Relaxed structures from a DFT study of the fcc Rh(111) / about 5 Å of melt-quenched TiN / fcc Rh(111) junction

They can include metastable forms and reference structures, such as a clean host or a free molecule. Learned potentials proposed many of the starting structures, and made any amorphous part.

One of the parted halves (N17Rh60Ti17), relaxed in r2SCAN with the first 24 atoms held:
94
Lattice="9.31 0 0 -4.655 8.0626 0 0 0 38" pbc="T T F"
Rh 3.103 0 6.5
Rh 7.758 0 6.5
Rh 0.776 1.344 6.5
Rh 5.431 1.344 6.5
Rh -1.552 2.688 6.5
Rh 3.103 2.688 6.5
Rh 0.776 4.031 6.5
Rh 5.431 4.031 6.5
Rh -1.552 5.375 6.5
Rh 3.103 5.375 6.5
Rh -3.879 6.719 6.5
Rh 0.776 6.719 6.5
Rh 1.552 0 8.694
Rh 6.207 0 8.694
Rh -0.776 1.344 8.694
Rh 3.879 1.344 8.694
Rh 1.552 2.688 8.694
Rh 6.207 2.688 8.694
Rh -0.776 4.031 8.694
Rh 3.879 4.031 8.694
Rh -3.103 5.375 8.694
Rh 1.552 5.375 8.694
Rh -0.776 6.719 8.694
Rh 3.879 6.719 8.694
Rh 6.978 1.334 10.847
Rh -2.33 4.036 10.848
Rh 2.331 4.033 10.849
Rh 2.341 1.342 10.866
Rh 0.008 2.688 10.853
Rh 4.651 2.683 10.863
Rh -0.007 5.388 10.87
Rh 4.664 5.377 10.864
Rh -2.325 6.727 10.863
Rh 2.322 6.716 10.858
Rh -4.64 8.055 10.864
Rh -0.015 8.06 10.882
Rh 0.791 1.353 13.039
Rh 7.748 2.678 12.986
Rh 0.79 4.043 13.034
Rh 5.418 4.036 13.033
Rh 3.109 5.374 13.036
Rh 3.117 8.051 13.024
Rh 5.426 1.33 13.059
Rh 3.111 2.686 13.075
Rh -1.576 5.392 13.052
Rh 0.777 6.709 13.097
Rh 5.426 6.72 13.107
Rh -1.547 8.061 13.144
Rh -0.74 1.358 15.197
Rh 6.161 2.724 15.196
Rh -0.801 4.052 15.169
Rh 1.567 8.053 15.234
Rh 1.567 0.006 15.334
Rh 1.57 2.691 15.26
Rh 3.9 4.033 15.337
Rh 6.207 5.365 15.311
Rh 1.635 5.382 15.376
Rh -0.788 6.678 15.435
Rh 3.896 6.655 15.41
Rh 3.877 1.365 15.517
Ti -1.43 2.725 17.124
Ti 8.24 0.015 17.287
Ti 4.834 0.184 17.32
Ti 0.416 4.88 17.27
Ti 1.702 1.908 17.537
Ti 4.894 2.932 17.587
N -0.758 6.46 17.639
Ti -2.808 6.555 17.619
N 6.545 1.501 17.836
Ti 3.261 5.23 17.888
N 0.758 0.143 18.066
N 0.192 3.003 18.143
N 3.085 3.323 18.341
N 5.273 5.024 18.26
N 2.915 7.269 18.903
N 4.371 1.277 19.039
N 1.351 5.217 18.983
Ti 6.403 0.622 19.644
Ti -0.367 5.964 19.757
N -2.253 6.703 19.818
Ti 0.11 0.212 20.008
Ti 0.998 3.49 19.976
Ti 5.639 5.408 20.149
Ti 3.207 0.37 20.236
Ti 3.79 3.111 20.234
N 1.746 1.529 20.335
Ti 2.495 6.016 20.516
N 7.881 1.387 20.644
N 0.69 7.248 20.648
N -0.61 4.269 20.75
N 5.657 3.552 20.854
N 4.409 6.631 20.9
N 2.497 4.159 21.087
Ti 7.409 3.055 21.267

One of the parted halves (Rh60), relaxed in r2SCAN with the first 24 atoms held:
60
Lattice="9.31 0 0 -4.655 8.0626 0 0 0 38" pbc="T T F"
Rh 1.312 0.078 29.086
Rh 5.967 0.078 29.086
Rh 3.639 1.422 29.086
Rh 8.294 1.422 29.086
Rh 1.312 2.766 29.086
Rh 5.967 2.766 29.086
Rh -1.016 4.109 29.086
Rh 3.639 4.109 29.086
Rh 1.312 5.453 29.086
Rh 5.967 5.453 29.086
Rh -1.016 6.797 29.086
Rh 3.639 6.797 29.086
Rh 2.863 0.078 31.28
Rh 7.518 0.078 31.28
Rh 0.536 1.422 31.28
Rh 5.191 1.422 31.28
Rh 2.863 2.766 31.28
Rh 7.518 2.766 31.28
Rh 0.536 4.109 31.28
Rh 5.191 4.109 31.28
Rh -1.792 5.453 31.28
Rh 2.863 5.453 31.28
Rh 0.536 6.797 31.28
Rh 5.191 6.797 31.28
Rh 1.309 0.079 22.56
Rh 5.964 0.079 22.561
Rh 3.636 1.421 22.559
Rh 8.291 1.422 22.56
Rh 1.308 2.767 22.56
Rh 5.963 2.767 22.56
Rh -1.018 4.11 22.559
Rh 3.636 4.11 22.559
Rh 1.308 5.453 22.56
Rh 5.963 5.452 22.56
Rh -1.02 6.798 22.559
Rh 3.635 6.798 22.559
Rh 2.861 0.079 24.711
Rh 7.517 0.079 24.711
Rh 0.534 1.423 24.711
Rh 5.189 1.423 24.711
Rh 2.862 2.766 24.711
Rh 7.517 2.766 24.711
Rh 0.534 4.11 24.711
Rh 5.189 4.11 24.711
Rh -1.793 5.453 24.711
Rh 2.862 5.453 24.711
Rh 0.534 6.797 24.711
Rh 5.189 6.797 24.711
Rh 4.414 0.078 26.901
Rh 9.069 0.078 26.902
Rh 2.087 1.422 26.901
Rh 6.742 1.422 26.901
Rh -0.24 2.766 26.902
Rh 4.415 2.766 26.901
Rh 2.087 4.11 26.901
Rh 6.742 4.11 26.901
Rh -0.24 5.453 26.901
Rh 4.414 5.454 26.901
Rh -2.568 6.797 26.901
Rh 2.087 6.797 26.901
